Relaxed point defects in Y3ZrO6 (R-3)

Each is one defect in a periodic cell, named by the atoms that it adds and removes. Nearby atoms may have rearranged, and its site needn't be the most stable one. Unless it was free, the lattice is the bulk crystal's, which may come from another functional.

One Y vacancy (O36Y17Zr6, charge -3), loosely relaxed in r2SCAN:
59
Lattice="4.7381 -8.2066 0 -4.7381 -8.2066 0 0 0 -11.1701" pbc="T T T"
Zr -0.029 -16.305 -11.016
O -1.128 -12.051 -10.537
O 1.882 -11.168 -10.371
O -0.721 -9.116 -10.286
O 3.031 -8.199 -9.966
Y 0.959 -7.606 -9.851
O -3.543 -6.986 -9.904
Y -2.358 -5.154 -9.861
Y 1.497 -3.597 -9.889
O 0.597 -1.488 -9.775
Zr -0.022 -11.001 -9.03
O 1.498 -5.63 -9.013
O -1.007 -6.733 -8.857
O -0.616 -3.943 -8.918
Y 3.292 -10.084 -8.825
Y -2.39 -8.487 -8.792
O 0.929 -12.684 -8.367
O -2.029 -10.677 -8.343
O 1.187 -9.369 -8.346
Zr 0.046 -5.45 -7.59
O 3.563 -9.785 -6.612
O -2.797 -8.439 -6.591
O 0.611 -7.053 -6.371
O -1.652 -5.172 -6.372
O 1.091 -4.179 -6.317
O -0.76 -14.69 -6.232
Y 0.743 -13.042 -6.239
Y 1.372 -9.249 -6.153
Y -2.181 -10.613 -6.145
Zr 4.707 -8.156 -5.295
Y -1.325 -7.164 -5.074
Y 2.17 -5.829 -5.068
Y -0.817 -3.458 -5.075
O 1.65 -11.258 -4.896
O -0.575 -9.355 -4.87
O -1.115 -12.229 -4.828
O 2.594 -8.099 -4.569
O -3.394 -6.569 -4.599
O 0.806 -1.901 -4.597
Zr 0.008 -10.952 -3.675
O -0.783 -3.574 -2.856
O -1.241 -7.124 -2.831
O 2.004 -5.771 -2.846
Y 2.568 -7.94 -2.387
Y -3.42 -6.48 -2.427
Y 0.842 -2.007 -2.39
O 0.584 -12.482 -2.327
O -1.618 -10.656 -2.34
O 1.035 -9.689 -2.283
Zr -0.019 -5.483 -2.187
Y -1.474 -12.756 -1.354
Y 2.347 -11.281 -1.332
Y -0.875 -8.761 -1.285
O -0.631 -14.836 -1.168
O 3.754 -9.513 -1.22
O -3.109 -8.448 -1.197
O 0.736 -7.193 -0.878
O -1.856 -5.244 -0.903
O 1.098 -3.96 -0.913

One Y vacancy (O36Y17Zr6, charge -2, atomic moments summing to 0.6 μB), relaxed in r2SCAN:
59
Lattice="4.7381 -8.2066 0 -4.7381 -8.2066 0 0 0 -11.1701" pbc="T T T"
Zr -0.028 -16.322 -11.059
O -1.122 -12.067 -10.52
O 1.891 -11.163 -10.37
O -0.732 -9.111 -10.28
O 3.022 -8.211 -10.025
O -3.529 -6.99 -9.981
Y -2.352 -5.15 -9.854
Y 1.502 -3.614 -9.866
Y 0.949 -7.607 -9.839
O 0.595 -1.493 -9.824
Zr -0.024 -10.997 -9.019
O 1.489 -5.643 -8.988
O -0.617 -3.938 -8.897
Y 3.294 -10.079 -8.839
Y -2.406 -8.484 -8.81
O -1.023 -6.735 -8.832
O 0.939 -12.683 -8.368
O -2.037 -10.665 -8.341
O 1.2 -9.364 -8.337
Zr 0.034 -5.451 -7.573
O 3.591 -9.73 -6.619
O -2.859 -8.44 -6.601
O -0.754 -14.697 -6.283
O 0.609 -7.051 -6.34
O -1.665 -5.183 -6.336
O 1.081 -4.172 -6.297
Y 0.741 -13.032 -6.244
Y -2.189 -10.616 -6.142
Y 1.378 -9.229 -6.142
Zr 4.713 -8.174 -5.401
Y -1.342 -7.161 -5.055
Y 2.18 -5.828 -5.067
Y -0.816 -3.458 -5.057
O 1.656 -11.238 -4.897
O -0.585 -9.352 -4.872
O -1.102 -12.237 -4.833
O 2.652 -8.079 -4.521
O -3.443 -6.623 -4.531
O 0.791 -1.87 -4.544
Zr 0.006 -10.951 -3.681
O -1.212 -7.117 -2.82
O 2.002 -5.755 -2.843
O -0.782 -3.595 -2.846
Y -3.343 -6.414 -2.359
Y 0.874 -2.091 -2.35
O 0.603 -12.465 -2.318
O -1.608 -10.681 -2.325
O 1.011 -9.683 -2.273
Y 2.473 -7.928 -2.336
Zr -0.008 -5.479 -2.182
O -0.61 -14.862 -1.262
Y -1.45 -12.765 -1.343
Y 2.347 -11.266 -1.331
O 3.757 -9.49 -1.31
Y -0.886 -8.773 -1.278
O -3.127 -8.454 -1.281
O 0.744 -7.205 -0.879
O -1.865 -5.246 -0.912
O 1.112 -3.957 -0.904

One Zr vacancy (O36Y18Zr5, charge +2), loosely relaxed in r2SCAN:
59
Lattice="4.7381 -8.2066 0 -4.7381 -8.2066 0 0 0 -11.1701" pbc="T T T"
O -1.111 -12.408 -10.399
O 1.827 -11.169 -10.398
O -0.716 -9.245 -10.398
O 3.122 -7.993 -9.841
Y 0.89 -7.665 -9.79
O -3.746 -6.915 -9.834
Y -2.347 -5.142 -9.789
Y 1.457 -3.603 -9.789
O 0.622 -1.506 -9.837
Zr 0 -10.941 -9.296
O -0.995 -6.743 -8.902
O 1.601 -5.695 -8.896
O -0.606 -3.972 -8.9
Y -0.905 -14.205 -8.814
Y 3.278 -10.093 -8.815
Y -2.373 -8.527 -8.816
O 0.756 -12.619 -8.29
O -1.83 -10.758 -8.289
O 1.075 -9.449 -8.288
Zr 0 -5.47 -7.474
O -0.894 -14.364 -6.73
O 3.411 -10.007 -6.731
O -2.515 -8.455 -6.732
O 0.584 -6.997 -6.242
O -1.617 -5.215 -6.244
O 1.029 -4.201 -6.24
Y 0.838 -13.18 -6.007
Y -2.361 -10.544 -6.006
Y 1.523 -9.096 -6.006
Y -1.525 -7.32 -5.167
Y 2.366 -5.866 -5.167
Y -0.841 -3.227 -5.165
O -1.03 -12.211 -4.931
O 1.617 -11.197 -4.928
O -0.585 -9.414 -4.929
O 2.512 -7.956 -4.443
O -3.409 -6.403 -4.443
O 0.894 -2.051 -4.444
Zr 0 -10.942 -3.7
O -1.075 -6.962 -2.883
O 1.829 -5.653 -2.882
O -0.756 -3.793 -2.882
Y 2.373 -7.886 -2.357
Y -3.28 -6.318 -2.358
Y 0.906 -2.206 -2.358
O 0.605 -12.439 -2.272
O -1.6 -10.716 -2.276
O 0.994 -9.669 -2.27
Zr 0 -5.47 -1.87
Y -1.456 -12.808 -1.383
Y 2.346 -11.27 -1.382
Y -0.89 -8.748 -1.382
O -0.623 -14.906 -1.332
O 3.746 -9.497 -1.335
O -3.122 -8.418 -1.329
O 0.718 -7.169 -0.773
O -1.83 -5.244 -0.773
O 1.112 -4.001 -0.771
Zr 0 0.001 0

One Zr vacancy (O36Y18Zr5, charge +4), loosely relaxed in r2SCAN:
59
Lattice="4.7381 -8.2066 0 -4.7381 -8.2066 0 0 0 -11.1701" pbc="T T T"
O -1.105 -12.418 -10.391
O 1.827 -11.158 -10.39
O -0.726 -9.244 -10.389
Y 0.864 -7.653 -9.767
Y -2.322 -5.123 -9.767
Y 1.461 -3.624 -9.768
O 2.989 -7.966 -9.633
O -3.655 -6.807 -9.638
O 0.661 -1.619 -9.642
Zr -0.001 -10.938 -9.298
Y -0.854 -14.313 -8.929
Y 3.34 -9.989 -8.926
Y -2.491 -8.512 -8.929
O -0.983 -6.749 -8.761
O 1.611 -5.678 -8.76
O -0.61 -3.968 -8.761
O 0.726 -12.602 -8.226
O -1.815 -10.737 -8.235
O 1.071 -9.487 -8.22
Zr 0.004 -5.47 -7.439
O -0.708 -14.705 -6.654
O 3.614 -9.67 -6.656
O -2.909 -8.445 -6.659
Y 0.881 -13.136 -6.075
Y -2.345 -10.604 -6.076
Y 1.462 -9.083 -6.072
O 0.625 -6.982 -6.098
O -1.621 -5.25 -6.106
O 1 -4.176 -6.094
Zr 0 0.002 -5.585
O -1 -12.233 -5.075
O 1.62 -11.162 -5.062
O -0.622 -9.43 -5.072
Y -1.464 -7.336 -5.107
Y 2.353 -5.806 -5.101
Y -0.885 -3.27 -5.102
O 2.905 -7.967 -4.517
O -3.61 -6.738 -4.52
O 0.71 -1.707 -4.521
Zr -0.005 -10.94 -3.734
O -1.068 -6.924 -2.954
O 1.822 -5.678 -2.936
O -0.724 -3.808 -2.947
O 0.607 -12.445 -2.408
O -1.613 -10.73 -2.407
O 0.982 -9.664 -2.408
Y 2.489 -7.904 -2.25
Y -3.336 -6.418 -2.255
Y 0.854 -2.097 -2.247
Zr 0.004 -5.472 -1.87
O -0.656 -14.804 -1.516
O 3.657 -9.601 -1.531
O -2.995 -8.439 -1.531
Y -1.461 -12.787 -1.4
Y 2.325 -11.288 -1.404
Y -0.863 -8.755 -1.402
O 0.729 -7.168 -0.785
O -1.828 -5.254 -0.785
O 1.108 -3.99 -0.782

One Zr vacancy (O36Y18Zr5, charge -2), relaxed in r2SCAN:
59
Lattice="4.7381 -8.2066 0 -4.7381 -8.2066 0 0 0 -11.1701" pbc="T T T"
O -1.242 -12.58 -10.302
O 2.037 -11.203 -10.299
O -0.795 -9.041 -10.299
Y 0.813 -7.465 -9.81
Y -2.14 -5.175 -9.806
Y 1.329 -3.764 -9.808
O 2.932 -7.892 -9.652
Zr 0.001 -10.939 -9.569
O -3.563 -6.8 -9.648
O 0.63 -1.717 -9.648
Y -0.783 -14.326 -8.962
Y 3.321 -9.927 -8.965
Y -2.537 -8.572 -8.961
O -0.99 -6.812 -8.471
O 1.665 -5.656 -8.467
O -0.662 -3.939 -8.478
O 0.746 -12.591 -8.276
O -1.802 -10.756 -8.278
O 1.059 -9.476 -8.274
Zr 0.002 -5.469 -7.329
O -0.647 -14.724 -6.672
O 3.601 -9.607 -6.676
O -2.952 -8.486 -6.671
Y 0.909 -13.125 -6.189
Y -2.345 -10.632 -6.188
Y 1.44 -9.063 -6.186
O 0.643 -6.972 -5.918
O -1.623 -5.276 -5.925
O 0.98 -4.162 -5.915
Zr -4.737 -8.206 -5.585
O -0.979 -12.248 -5.256
O -0.641 -9.44 -5.252
O 1.622 -11.136 -5.245
Y -1.439 -7.348 -4.988
Y 2.346 -5.777 -4.986
Y -0.909 -3.287 -4.985
O 2.951 -7.926 -4.499
O -3.601 -6.8 -4.494
O 0.65 -1.689 -4.498
Zr -0.001 -10.942 -3.841
O -1.059 -6.933 -2.9
O 1.801 -5.658 -2.895
O -0.743 -3.821 -2.898
O 0.663 -12.473 -2.694
O -1.664 -10.755 -2.704
O 0.992 -9.598 -2.701
Y 2.539 -7.842 -2.207
Y -3.32 -6.484 -2.205
Y 0.785 -2.084 -2.208
Zr 0 -5.472 -1.602
O -0.63 -14.694 -1.526
O 3.565 -9.613 -1.524
O -2.931 -8.518 -1.52
Y -1.329 -12.648 -1.365
Y 2.142 -11.237 -1.367
Y -0.812 -8.943 -1.363
O 0.796 -7.369 -0.874
O -2.036 -5.209 -0.873
O 1.242 -3.832 -0.871

One Zr vacancy (O36Y18Zr5, charge -4), loosely relaxed in r2SCAN:
59
Lattice="4.7381 -8.2066 0 -4.7381 -8.2066 0 0 0 -11.1701" pbc="T T T"
Zr -4.73 -8.204 -11.137
O -1.238 -12.513 -10.265
O -1.015 -9.106 -10.268
O 2.132 -11.314 -10.195
Y 0.867 -7.741 -9.86
O 3.145 -7.969 -9.811
O -3.758 -6.938 -9.79
Y -2.319 -5.199 -9.794
Y 1.449 -3.584 -9.771
O 0.573 -1.498 -9.796
Zr 0.075 -10.872 -9.681
O -0.993 -6.768 -8.892
O 1.586 -5.731 -8.933
O -0.539 -3.99 -8.867
Y -0.926 -14.187 -8.791
Y 3.267 -10.091 -8.776
Y -2.432 -8.518 -8.723
O 0.764 -12.723 -8.321
O -1.959 -10.712 -8.274
O 1.127 -9.429 -8.286
Zr 0.034 -5.51 -7.522
O -0.978 -14.404 -6.69
O 3.485 -10.064 -6.672
O -2.521 -8.372 -6.618
O -1.646 -5.278 -6.371
O 0.659 -7.042 -6.328
O 1.035 -4.18 -6.336
Y 0.813 -13.249 -6.076
Y -2.377 -10.502 -6.042
Y 1.603 -9.109 -6.018
O -1.072 -12.195 -5.067
O 1.609 -11.285 -5.081
O -0.521 -9.41 -5.07
Y -1.352 -7.219 -5.027
Y 2.198 -5.791 -5.026
Y -0.824 -3.449 -5.049
O 2.495 -7.897 -4.386
O -3.335 -6.378 -4.419
O 0.866 -2.132 -4.435
Zr 0.005 -10.972 -3.792
O -1.179 -7.132 -2.779
O 2.041 -5.6 -2.761
O -0.87 -3.616 -2.779
O 1.028 -9.626 -2.583
O 0.633 -12.462 -2.478
O -1.624 -10.679 -2.481
Y 2.366 -7.827 -2.255
Y -3.243 -6.338 -2.293
Y 0.861 -2.187 -2.318
Zr -0.012 -5.45 -2.153
Y -1.327 -12.638 -1.272
O 3.703 -9.434 -1.286
Y -0.741 -8.948 -1.268
O -3.129 -8.477 -1.269
O -0.559 -14.844 -1.238
Y 2.091 -11.147 -1.212
O 0.696 -7.114 -0.834
O -1.915 -5.234 -0.822
O 1.179 -3.862 -0.811

One Zr vacancy (O36Y18Zr5, charge +3, atomic moments summing to 0.9 μB), loosely relaxed in r2SCAN:
59
Lattice="4.7381 -8.2066 0 -4.7381 -8.2066 0 0 0 -11.1701" pbc="T T T"
O -1.112 -12.426 -10.394
O 1.81 -11.158 -10.387
O -0.725 -9.247 -10.386
Y 0.876 -7.658 -9.766
Y -2.33 -5.125 -9.761
Y 1.466 -3.644 -9.785
O 0.653 -1.6 -9.663
O 2.973 -7.98 -9.62
O -3.63 -6.815 -9.624
Zr -0.015 -10.946 -9.293
Y -0.844 -14.349 -8.952
Y 3.299 -9.979 -8.922
Y -2.468 -8.487 -8.926
O 1.617 -5.662 -8.757
O -0.608 -3.954 -8.758
O -0.966 -6.747 -8.748
O 0.715 -12.595 -8.218
O -1.852 -10.735 -8.244
O 1.041 -9.508 -8.195
Zr 0.013 -5.46 -7.443
O -0.707 -14.709 -6.658
O 3.608 -9.669 -6.659
O -2.902 -8.444 -6.659
Y 0.88 -13.136 -6.079
Y -2.344 -10.603 -6.071
Y 1.457 -9.08 -6.06
O 0.629 -6.977 -6.097
O -1.622 -5.251 -6.111
O 1 -4.17 -6.085
Zr 0.001 -16.409 -5.584
O -0.997 -12.234 -5.092
O 1.622 -11.161 -5.077
O -0.624 -9.427 -5.079
Y -1.456 -7.325 -5.096
Y 2.346 -5.803 -5.091
Y -0.885 -3.279 -5.09
O 2.915 -7.962 -4.51
O -3.611 -6.746 -4.514
O 0.706 -1.705 -4.521
Zr 0.001 -10.947 -3.717
O -1.054 -6.914 -2.966
O -0.727 -3.818 -2.956
O 1.807 -5.666 -2.949
O 0.628 -12.444 -2.426
O -1.608 -10.749 -2.431
O 0.983 -9.655 -2.429
Y 2.511 -7.901 -2.218
Y -3.349 -6.447 -2.217
Y 0.857 -2.071 -2.228
Zr 0.002 -5.471 -1.89
O -0.663 -14.78 -1.521
O 3.646 -9.614 -1.529
O -2.963 -8.454 -1.54
Y -1.458 -12.792 -1.419
Y 2.33 -11.293 -1.414
Y -0.865 -8.755 -1.414
O 0.733 -7.159 -0.779
O -1.821 -5.255 -0.772
O 1.106 -3.985 -0.781

One Zr vacancy (O36Y18Zr5, charge -1, atomic moments summing to 0.6 μB), loosely relaxed in r2SCAN:
59
Lattice="4.7381 -8.2066 0 -4.7381 -8.2066 0 0 0 -11.1701" pbc="T T T"
O -1.19 -12.528 -10.308
O 1.969 -11.178 -10.309
O -0.777 -9.115 -10.308
Y 0.895 -7.638 -9.786
Y -2.325 -5.159 -9.784
Y 1.431 -3.612 -9.784
O 2.984 -7.961 -9.577
O -3.646 -6.808 -9.558
O 0.663 -1.641 -9.567
Zr 0.001 -10.941 -9.463
Y -0.846 -14.343 -8.896
Y 3.365 -9.973 -8.896
Y -2.518 -8.513 -8.895
O -0.971 -6.752 -8.79
O 1.602 -5.672 -8.782
O -0.623 -3.985 -8.788
O 0.723 -12.592 -8.264
O -1.793 -10.737 -8.269
O 1.074 -9.489 -8.263
Zr 0.001 -5.47 -7.499
O -0.738 -14.708 -6.597
O 3.631 -9.694 -6.598
O -2.892 -8.42 -6.596
O 0.628 -6.999 -6.199
O -1.642 -5.251 -6.207
O 1.011 -4.161 -6.201
Y 0.851 -13.143 -6.131
Y -2.333 -10.577 -6.129
Y 1.484 -9.103 -6.127
Zr -4.737 -8.206 -5.346
O -1.027 -12.218 -5.142
O 1.621 -11.195 -5.137
O -0.59 -9.413 -5.142
Y -1.396 -7.274 -5.071
Y 2.263 -5.777 -5.071
Y -0.864 -3.363 -5.069
O 2.77 -7.941 -4.54
O -3.523 -6.633 -4.538
O 0.757 -1.839 -4.543
Zr 0.001 -10.941 -3.758
O -1.119 -7.058 -2.895
O 1.932 -5.646 -2.895
O -0.818 -3.709 -2.895
O 0.628 -12.467 -2.533
O -1.639 -10.722 -2.541
O 1.005 -9.632 -2.534
Y 2.614 -7.88 -2.201
Y -3.395 -6.528 -2.201
Y 0.783 -1.995 -2.204
Zr 0 -5.47 -2.078
O -0.646 -14.711 -1.381
Y -1.418 -12.717 -1.363
Y 2.25 -11.28 -1.365
O 3.589 -9.615 -1.386
Y -0.831 -8.826 -1.361
O -2.942 -8.495 -1.373
O 0.771 -7.201 -0.812
O -1.885 -5.271 -0.812
O 1.115 -3.937 -0.811

One O vacancy (O35Y18Zr6, charge +2), loosely relaxed in r2SCAN:
59
Lattice="4.7381 -8.2066 0 -4.7381 -8.2066 0 0 0 -11.1701" pbc="T T T"
O -1.22 -12.552 -10.238
O 2.022 -11.157 -10.227
O -0.85 -9.069 -10.229
O 3.087 -7.971 -9.981
O -3.726 -6.869 -10.026
O 0.602 -1.521 -9.95
Y 0.852 -7.646 -9.747
Y -2.33 -5.122 -9.723
Y 1.444 -3.619 -9.725
Zr -0.024 -10.922 -9.557
Y -0.85 -14.349 -8.762
Y 3.349 -9.96 -8.778
Y -2.564 -8.466 -8.709
O -1.063 -6.724 -8.707
O 1.597 -5.754 -8.745
O -0.571 -3.923 -8.695
O 0.716 -12.703 -8.297
O -1.95 -10.683 -8.287
O 1.171 -9.388 -8.281
Zr 0.004 -5.479 -7.408
O 3.596 -9.762 -6.576
O -2.724 -8.518 -6.512
Y 0.886 -13.137 -6.116
Y -2.317 -10.647 -6.073
Y 1.468 -9.06 -6.084
O 0.607 -6.979 -6.067
O -1.606 -5.263 -6.087
O 1.003 -4.194 -6.097
Zr 0.014 -16.365 -5.784
O -1 -12.238 -5.101
O 1.629 -11.175 -5.124
O -0.557 -9.442 -5.094
Y -1.434 -7.354 -5.086
Y 2.324 -5.783 -5.061
Y -0.879 -3.292 -5.084
O 2.876 -7.938 -4.559
O -3.604 -6.731 -4.578
O 0.75 -1.806 -4.533
Zr 0.028 -10.96 -3.778
O -1.099 -6.923 -2.919
O 1.825 -5.699 -2.885
O -0.714 -3.809 -2.92
O 0.677 -12.483 -2.504
O -1.64 -10.765 -2.514
O 1.003 -9.614 -2.505
Y 2.4 -7.86 -2.386
Y -3.255 -6.357 -2.389
Y 0.874 -2.217 -2.386
Zr 0 -5.471 -1.836
O -0.578 -14.873 -1.416
O 3.695 -9.489 -1.406
O -3.108 -8.48 -1.406
Y -1.334 -12.698 -1.268
Y 2.183 -11.219 -1.259
Y -0.844 -8.932 -1.266
O 0.692 -7.218 -0.778
O -1.842 -5.209 -0.762
O 1.147 -4.002 -0.765
Zr -4.732 -8.201 -0.067

One O vacancy (O35Y18Zr6, charge +4, atomic moments summing to 1.1 μB), relaxed in r2SCAN:
59
Lattice="4.7381 -8.2066 0 -4.7381 -8.2066 0 0 0 -11.1701" pbc="T T T"
Zr -4.73 -8.209 -11.094
O -1.131 -12.373 -10.377
O 1.824 -11.194 -10.371
O -0.693 -9.241 -10.368
Y 0.92 -7.653 -9.859
Y -2.349 -5.177 -9.862
Y 1.439 -3.601 -9.845
O 3.135 -8.01 -9.745
O -3.738 -6.939 -9.725
O 0.632 -1.516 -9.741
Zr 0.006 -10.94 -9.305
O -0.98 -6.769 -8.878
O 1.619 -5.684 -8.868
O -0.627 -3.98 -8.88
Y -0.902 -14.23 -8.796
Y 3.304 -10.091 -8.772
Y -2.383 -8.523 -8.769
O 0.702 -12.654 -8.259
O -1.814 -10.704 -8.236
O 1.131 -9.488 -8.248
Zr 0.001 -5.475 -7.521
O -0.741 -14.697 -6.602
O 3.623 -9.715 -6.599
O -2.878 -8.431 -6.597
O 0.618 -7.004 -6.239
O -1.629 -5.24 -6.249
O 1.014 -4.176 -6.233
Y 0.876 -13.137 -6.078
Y -2.342 -10.601 -6.061
Y 1.462 -9.103 -6.068
Zr -0.004 -16.402 -5.405
O -1.032 -12.227 -5.056
O -0.589 -9.422 -5.053
Y -1.382 -7.277 -5.104
Y 2.255 -5.779 -5.087
Y -0.864 -3.373 -5.089
O 1.62 -11.207 -5.044
O 2.764 -7.972 -4.574
O -3.52 -6.633 -4.582
O 0.755 -1.809 -4.549
Zr -0.01 -10.958 -3.726
O -1.187 -7.069 -2.89
O 1.994 -5.74 -2.859
O -0.769 -3.622 -2.871
O 0.575 -12.488 -2.387
O -1.633 -10.696 -2.406
O 1.016 -9.688 -2.392
Y 2.448 -7.919 -2.367
Y -3.321 -6.385 -2.374
Y 0.857 -2.091 -2.336
Zr 0.005 -5.47 -2.052
Y -1.463 -12.792 -1.363
Y 2.33 -11.283 -1.378
Y -0.874 -8.755 -1.38
O 3.706 -9.48 -1.191
O -3.109 -8.413 -1.196
O 0.721 -7.199 -0.854
O -1.846 -5.247 -0.863
O 1.119 -3.966 -0.853

One O vacancy (O35Y18Zr6, charge -2), loosely relaxed in r2SCAN:
59
Lattice="4.7381 -8.2066 0 -4.7381 -8.2066 0 0 0 -11.1701" pbc="T T T"
O -1.263 -12.559 -10.272
O 2.053 -11.173 -10.27
O -0.849 -9.035 -10.264
O 3.052 -7.912 -10.073
O -3.688 -6.88 -10.039
O 0.564 -1.565 -9.986
Y 0.803 -7.499 -9.823
Y -2.192 -5.14 -9.812
Y 1.34 -3.748 -9.821
Zr -0.026 -10.944 -9.577
Y 3.33 -9.875 -8.733
Y -2.592 -8.485 -8.708
Y -0.816 -14.446 -8.632
O 1.624 -5.727 -8.572
O -1.08 -6.767 -8.542
O -0.605 -3.899 -8.539
O 0.726 -12.646 -8.314
O -1.962 -10.709 -8.299
O 1.106 -9.433 -8.303
Zr -0.001 -5.471 -7.347
O 3.641 -9.914 -6.548
O -2.755 -8.564 -6.52
Y 0.942 -13.133 -6.164
Y 1.539 -8.994 -6.152
Y -2.336 -10.668 -6.093
Zr -0.054 -16.292 -5.959
O -1.589 -5.26 -5.97
O 1.013 -4.216 -6.001
O 0.568 -6.96 -5.938
O -0.56 -9.449 -5.155
O -0.973 -12.247 -5.142
O 1.654 -11.136 -5.117
Y 2.35 -5.808 -5.051
Y -1.473 -7.389 -5.047
Y -0.863 -3.289 -5.011
O -3.61 -6.712 -4.579
O 2.921 -7.947 -4.522
O 0.796 -1.844 -4.514
Zr 0.044 -10.94 -3.841
O -1.13 -6.987 -2.874
O 1.871 -5.689 -2.841
O -0.757 -3.752 -2.813
O 0.649 -12.476 -2.58
O -1.62 -10.722 -2.579
O 1.02 -9.618 -2.566
Y 2.411 -7.837 -2.383
Y -3.262 -6.365 -2.414
Y 0.873 -2.202 -2.388
Zr -0.005 -5.466 -1.555
O -0.559 -14.862 -1.432
O 3.693 -9.468 -1.418
O -3.113 -8.484 -1.41
Y -1.301 -12.669 -1.298
Y 2.164 -11.205 -1.299
Y -0.846 -8.947 -1.304
O 0.748 -7.372 -0.884
O -2.041 -5.199 -0.882
O 1.268 -3.859 -0.886
Zr 0.002 -16.398 -0.05

One O vacancy (O35Y18Zr6, charge +1, atomic moments summing to 0.6 μB), loosely relaxed in r2SCAN:
59
Lattice="4.7381 -8.2066 0 -4.7381 -8.2066 0 0 0 -11.1701" pbc="T T T"
Zr -4.727 -8.219 -11.109
O -1.219 -12.543 -10.262
O -0.795 -9.075 -10.25
O 2.01 -11.179 -10.243
O 3.132 -7.984 -9.776
Y 0.902 -7.647 -9.829
O -3.74 -6.921 -9.773
Y -2.324 -5.162 -9.813
Y 1.417 -3.598 -9.821
O 0.607 -1.495 -9.74
Zr -0.003 -10.931 -9.579
O 1.594 -5.717 -8.858
Y -0.906 -14.241 -8.824
O -1.008 -6.736 -8.839
O -0.59 -3.963 -8.824
Y 3.313 -10.065 -8.743
Y -2.412 -8.504 -8.743
O 0.714 -12.702 -8.312
O -1.891 -10.693 -8.322
O 1.168 -9.426 -8.292
Zr 0.011 -5.481 -7.502
O 3.637 -9.732 -6.557
O -2.855 -8.456 -6.562
O -1.651 -5.274 -6.264
O 1.002 -4.156 -6.273
O 0.607 -7.002 -6.232
Y 0.875 -13.129 -6.128
Y -2.317 -10.618 -6.13
Y 1.495 -9.068 -6.109
Zr 0.022 -0.054 -5.355
O -1.045 -12.235 -5.125
O 1.626 -11.214 -5.146
O -0.561 -9.413 -5.141
Y -1.343 -7.243 -5.026
Y 2.129 -5.707 -4.975
Y -0.852 -3.464 -5.013
O 2.815 -7.874 -4.588
O -3.563 -6.627 -4.589
O 0.791 -1.917 -4.57
Zr 0.014 -10.943 -3.798
O -1.218 -7.1 -2.815
O 2.024 -5.703 -2.768
O -0.83 -3.615 -2.803
O 0.616 -12.505 -2.563
O -1.647 -10.687 -2.571
O 1.06 -9.63 -2.574
Y 2.494 -7.881 -2.338
Y -3.33 -6.416 -2.342
Y 0.851 -2.119 -2.347
Zr -0.001 -5.468 -2.105
Y -1.354 -12.662 -1.307
Y 2.175 -11.25 -1.291
Y -0.816 -8.911 -1.3
O -0.558 -14.856 -1.193
O 3.675 -9.482 -1.188
O -3.097 -8.508 -1.187
O 0.776 -7.298 -0.855
O -1.966 -5.238 -0.841
O 1.176 -3.89 -0.848

One O vacancy (O35Y18Zr6, charge +5, atomic moments summing to 0.6 μB), relaxed in r2SCAN:
59
Lattice="4.7381 -8.2066 0 -4.7381 -8.2066 0 0 0 -11.1701" pbc="T T T"
Zr -4.731 -8.213 -11.136
O -1.129 -12.381 -10.387
O 1.828 -11.191 -10.381
O -0.699 -9.241 -10.38
O 3.136 -8.01 -9.781
Y 0.914 -7.664 -9.813
O -3.733 -6.944 -9.769
Y -2.351 -5.168 -9.817
Y 1.451 -3.602 -9.802
O 0.629 -1.52 -9.785
Zr 0.005 -10.941 -9.321
Y -0.889 -14.238 -8.82
Y 3.303 -10.08 -8.795
Y -2.394 -8.532 -8.79
O -0.986 -6.77 -8.818
O 1.625 -5.692 -8.811
O -0.621 -3.975 -8.824
O 0.714 -12.654 -8.267
O 1.123 -9.481 -8.256
O -1.82 -10.716 -8.242
Zr 0.004 -5.474 -7.481
O -0.726 -14.692 -6.615
O 3.612 -9.707 -6.614
O -2.884 -8.448 -6.613
O 0.606 -6.992 -6.168
O -1.608 -5.23 -6.174
Y 0.89 -13.124 -6.081
Y -2.341 -10.616 -6.061
Y 1.444 -9.099 -6.072
O 1.008 -4.194 -6.149
Zr -0.007 -16.398 -5.422
Y -1.426 -7.332 -5.15
O -1.008 -12.231 -5.058
Y 2.329 -5.793 -5.13
Y -0.891 -3.3 -5.131
O 1.614 -11.182 -5.039
O -0.607 -9.437 -5.05
O 2.77 -7.985 -4.588
O -3.523 -6.641 -4.601
O 0.749 -1.788 -4.551
Zr -0.012 -10.958 -3.72
O -1.11 -6.956 -2.951
O 1.852 -5.721 -2.923
O -0.715 -3.748 -2.928
O 0.585 -12.482 -2.375
O -1.633 -10.707 -2.391
O 1.006 -9.678 -2.378
Y 2.427 -7.906 -2.398
Y -3.306 -6.366 -2.41
Y 0.865 -2.122 -2.358
Zr 0.002 -5.473 -1.868
Y -1.464 -12.806 -1.37
Y 2.338 -11.279 -1.382
Y -0.883 -8.744 -1.385
O 3.719 -9.493 -1.259
O -3.108 -8.392 -1.264
O 0.699 -7.173 -0.804
O -1.824 -5.242 -0.813
O 1.109 -3.997 -0.804
